Relaxed structures from a DFT study of the etch step HBr(g) → Br (on 1 Zr) + H (on 1 O) (HBr splitting its H-Br bond, starting over Zr and O) on bare monoclinic ZrO2(-111)

They can include metastable forms and reference structures, such as a clean host or a free molecule. Learned potentials proposed many of the starting structures, and made any amorphous part.

A slab (BrHO72Zr36), relaxed in r2SCAN+rVV10 with the first 36 atoms held:
110
Lattice="11.9703 0 0 -4.9808 11.1149 0 0 0 25" pbc="T T F"
O 8.003 3.232 6
O 2.352 6.937 6
O -3.298 10.642 6
O 10.682 0.442 6.446
O 5.031 4.147 6.446
O -0.619 7.852 6.446
O 4.436 0.532 6.537
O -1.214 4.237 6.537
O 5.106 7.942 6.537
O 8.232 0.659 6.927
Zr 9.528 2.347 6.899
O 2.582 4.364 6.927
Zr 3.877 6.052 6.899
O -3.069 8.069 6.927
Zr -1.773 9.757 6.899
O 1.8 2.027 7.142
O 8.12 5.732 7.142
O 2.47 9.437 7.142
Zr 3.832 2.599 7.155
Zr -1.819 6.304 7.155
Zr 4.501 10.009 7.155
Zr 6.307 0.128 7.431
Zr 0.589 0.353 7.428
Zr 0.657 3.833 7.431
Zr 6.909 4.058 7.428
Zr 6.976 7.538 7.431
Zr 1.258 7.763 7.428
O 5.876 2.143 7.948
O 0.226 5.848 7.948
O 6.546 9.553 7.948
O -0.562 2.257 8.149
O 5.758 5.962 8.149
O 0.108 9.667 8.149
O 8.593 3.098 8.498
O 2.943 6.803 8.498
O -2.708 10.508 8.498
O 3.769 2.964 9.139
O -1.872 6.668 9.131
O 4.449 10.374 9.138
O 6.699 0.218 9.511
O 1.046 3.909 9.516
O 7.362 7.632 9.509
O 0.252 0.314 9.73
O 6.556 4.011 9.738
O 0.91 7.716 9.745
Zr 5.539 2.073 10.042
Zr 6.208 9.478 10.047
Zr -0.092 5.772 10.056
O 4.251 0.467 10.174
O -1.393 4.168 10.198
O 4.915 7.889 10.198
Zr -0.289 2.294 10.29
Zr 6.039 6.015 10.308
Zr 0.405 9.703 10.302
Zr 8.61 3.617 10.503
Zr 2.957 7.308 10.535
Zr -2.669 11.005 10.491
O 9.739 1.729 10.599
O 4.098 5.429 10.607
O -1.546 9.129 10.634
Zr -2.854 7.529 10.745
Zr 8.448 0.13 10.758
Zr 2.798 3.865 10.77
O 1.783 1.884 11.087
O 8.087 5.603 11.063
O 2.468 9.305 11.073
O 7.3 1.99 11.296
O 1.655 5.684 11.294
O -3.995 9.402 11.291
O -1.148 6.576 11.645
O 4.542 2.918 11.656
O 5.263 10.384 11.66
O 6.08 6.575 12.32
O 0.471 10.307 12.297
O -0.245 2.773 12.353
O 8.953 3.647 12.627
O -2.376 11.077 12.64
O 3.283 7.349 12.674
O 8.14 0.074 12.862
O 2.423 3.755 12.881
O -3.173 7.48 12.854
Zr 1.547 1.783 13.258
O 0.816 7.615 13.305
Zr 7.704 2.069 13.374
Zr 7.726 5.589 13.375
Zr 2.128 9.23 13.386
Zr -3.606 9.481 13.37
Zr 2.073 5.799 13.472
Zr 4.551 3.298 13.625
O 6.586 3.872 13.588
Zr -1.124 7.029 13.608
Zr 5.219 10.744 13.635
O 0.269 0.223 13.687
Zr -1.262 3.616 13.841
O 0.117 5.241 13.915
O 6.468 8.978 13.904
Zr -0.474 10.959 13.914
O 5.811 1.538 13.96
O 4.107 5.259 14.036
Zr 5.101 7.272 13.968
O -1.726 9.086 14.244
O 9.595 1.734 14.278
O -2.341 5.442 14.324
O 4.041 9.231 14.298
O 3.307 1.742 14.36
O 6.673 6.389 14.819
O 1.004 10.02 14.805
O 0.385 2.678 14.918
H 0.87 3.204 15.561
Br 2.52 6.942 15.918

A slab (BrHO72Zr36), relaxed in r2SCAN+rVV10 with the first 36 atoms held:
110
Lattice="11.9703 0 0 -4.9808 11.1149 0 0 0 25" pbc="T T F"
O 8.003 3.232 6
O 2.352 6.937 6
O -3.298 10.642 6
O 10.682 0.442 6.446
O 5.031 4.147 6.446
O -0.619 7.852 6.446
O 4.436 0.532 6.537
O -1.214 4.237 6.537
O 5.106 7.942 6.537
O 8.232 0.659 6.927
Zr 9.528 2.347 6.899
O 2.582 4.364 6.927
Zr 3.877 6.052 6.899
O -3.069 8.069 6.927
Zr -1.773 9.757 6.899
O 1.8 2.027 7.142
O 8.12 5.732 7.142
O 2.47 9.437 7.142
Zr 3.832 2.599 7.155
Zr -1.819 6.304 7.155
Zr 4.501 10.009 7.155
Zr 6.307 0.128 7.431
Zr 0.589 0.353 7.428
Zr 0.657 3.833 7.431
Zr 6.909 4.058 7.428
Zr 6.976 7.538 7.431
Zr 1.258 7.763 7.428
O 5.876 2.143 7.948
O 0.226 5.848 7.948
O 6.546 9.553 7.948
O -0.562 2.257 8.149
O 5.758 5.962 8.149
O 0.108 9.667 8.149
O 8.593 3.098 8.498
O 2.943 6.803 8.498
O -2.708 10.508 8.498
O 3.771 2.97 9.143
O -1.876 6.653 9.14
O 4.451 10.372 9.136
O 6.689 0.218 9.512
O 1.052 3.92 9.517
O 7.364 7.62 9.511
O 0.248 0.307 9.743
O 6.566 4.017 9.734
O 0.906 7.706 9.739
Zr 6.213 9.479 10.049
Zr 5.518 2.087 10.079
Zr -0.1 5.763 10.052
O 4.244 0.469 10.2
O -1.397 4.176 10.196
O 4.916 7.889 10.191
Zr -0.263 2.3 10.292
Zr 6.031 5.999 10.289
Zr 0.395 9.708 10.281
Zr 8.625 3.589 10.494
Zr 2.958 7.318 10.5
Zr -2.683 11.018 10.522
O 9.752 1.721 10.602
O 4.092 5.447 10.617
O -1.566 9.128 10.592
Zr 8.446 0.128 10.747
Zr -2.841 7.548 10.747
Zr 2.836 3.816 10.81
O 2.443 9.312 11.046
O 1.784 1.895 11.094
O 8.101 5.586 11.076
O 7.316 1.982 11.279
O 1.651 5.676 11.314
O -4.01 9.379 11.298
O 4.552 2.944 11.682
O -1.092 6.639 11.674
O 5.23 10.34 11.676
O -0.24 2.825 12.312
O 6.095 6.559 12.318
O 0.397 10.195 12.3
O 8.927 3.656 12.643
O 3.246 7.39 12.628
O -2.41 11.027 12.65
O 8.104 0.058 12.845
O 2.491 3.765 12.942
O -3.2 7.445 12.855
Zr 7.823 5.48 13.248
Zr 1.443 1.83 13.381
Zr 7.663 2.07 13.36
Zr 2.015 5.79 13.385
Zr 2.074 9.278 13.361
Zr -3.631 9.457 13.381
O 6.545 3.904 13.478
O 0.211 0.152 13.644
O 0.879 7.588 13.636
Zr -1.149 7.009 13.658
Zr 5.177 10.723 13.651
O 5.751 1.52 13.78
Zr 4.513 3.298 13.833
Zr 5.029 7.301 13.831
Zr -1.172 3.541 13.922
O 0.1 5.251 13.932
O 6.434 8.907 13.936
Zr -0.535 10.971 13.903
O 9.559 1.656 14.24
O -2.37 5.447 14.346
O 3.887 5.519 14.255
O -1.757 9.05 14.265
O 3.97 9.165 14.331
O 3.296 1.683 14.351
O 0.335 2.64 14.809
O 1.001 10.088 14.794
O 6.608 6.276 14.885
H 6.319 5.556 15.484
Br 5.318 3.538 16.388

A slab (BrHO72Zr36), relaxed in r2SCAN+rVV10 with the first 36 atoms held:
110
Lattice="11.9703 0 0 -4.9808 11.1149 0 0 0 25" pbc="T T F"
O 8.003 3.232 6
O 2.352 6.937 6
O -3.298 10.642 6
O 10.682 0.442 6.446
O 5.031 4.147 6.446
O -0.619 7.852 6.446
O 4.436 0.532 6.537
O -1.214 4.237 6.537
O 5.106 7.942 6.537
O 8.232 0.659 6.927
Zr 9.528 2.347 6.899
O 2.582 4.364 6.927
Zr 3.877 6.052 6.899
O -3.069 8.069 6.927
Zr -1.773 9.757 6.899
O 1.8 2.027 7.142
O 8.12 5.732 7.142
O 2.47 9.437 7.142
Zr 3.832 2.599 7.155
Zr -1.819 6.304 7.155
Zr 4.501 10.009 7.155
Zr 6.307 0.128 7.431
Zr 0.589 0.353 7.428
Zr 0.657 3.833 7.431
Zr 6.909 4.058 7.428
Zr 6.976 7.538 7.431
Zr 1.258 7.763 7.428
O 5.876 2.143 7.948
O 0.226 5.848 7.948
O 6.546 9.553 7.948
O -0.562 2.257 8.149
O 5.758 5.962 8.149
O 0.108 9.667 8.149
O 8.593 3.098 8.498
O 2.943 6.803 8.498
O -2.708 10.508 8.498
O 3.768 2.93 9.137
O -1.879 6.656 9.136
O 4.445 10.358 9.138
O 6.688 0.212 9.521
O 1.043 3.918 9.509
O 7.364 7.626 9.515
O 0.242 0.298 9.738
O 6.56 4.004 9.731
O 0.913 7.724 9.742
Zr 5.544 2.07 10.049
Zr -0.11 5.778 10.045
Zr 6.213 9.477 10.052
O -1.397 4.178 10.207
O 4.927 7.879 10.208
O 4.259 0.468 10.265
Zr -0.272 2.289 10.287
Zr 6.044 5.991 10.289
Zr 0.381 9.713 10.351
Zr 8.619 3.606 10.517
Zr 2.968 7.3 10.489
Zr -2.686 11.008 10.524
O 9.743 1.718 10.594
O 4.082 5.428 10.575
O -1.573 9.134 10.594
Zr 8.458 0.137 10.749
Zr 2.796 3.834 10.75
Zr -2.855 7.532 10.76
O 1.78 1.881 11.072
O 8.098 5.585 11.061
O 2.461 9.295 11.071
O 7.299 1.977 11.296
O 1.646 5.697 11.285
O -3.999 9.395 11.312
O 4.583 2.984 11.648
O -1.079 6.664 11.656
O 5.233 10.346 11.665
O -0.265 2.794 12.303
O 6.046 6.457 12.316
O 0.417 10.108 12.408
O 3.247 7.355 12.634
O 8.893 3.624 12.658
O -2.381 11.048 12.707
O 8.113 0.03 12.844
O 2.453 3.776 12.827
O -3.231 7.424 12.839
Zr 2.167 9.17 13.264
Zr 1.407 1.844 13.369
Zr 7.672 2.038 13.381
Zr 7.759 5.522 13.378
Zr 2.029 5.764 13.374
Zr -3.605 9.446 13.392
O 0.215 0.153 13.618
Zr 4.516 3.327 13.627
Zr -1.138 6.993 13.639
Zr 5.186 10.702 13.649
O 6.554 3.841 13.699
O 0.115 5.216 13.848
O 0.932 7.568 13.75
O 5.736 1.493 13.854
Zr -1.199 3.548 13.906
Zr 5.15 7.239 13.921
O 6.436 8.932 13.893
Zr -0.634 11.034 14.025
O -1.691 8.962 14.127
O 9.546 1.638 14.265
O 3.3 1.831 14.263
O 3.902 5.377 14.261
O 3.981 9.136 14.346
O -2.339 5.441 14.354
O 0.317 2.655 14.8
O 6.666 6.356 14.808
O 1.176 10.114 14.873
H 1.114 9.841 15.792
Br -1.412 10.876 16.556
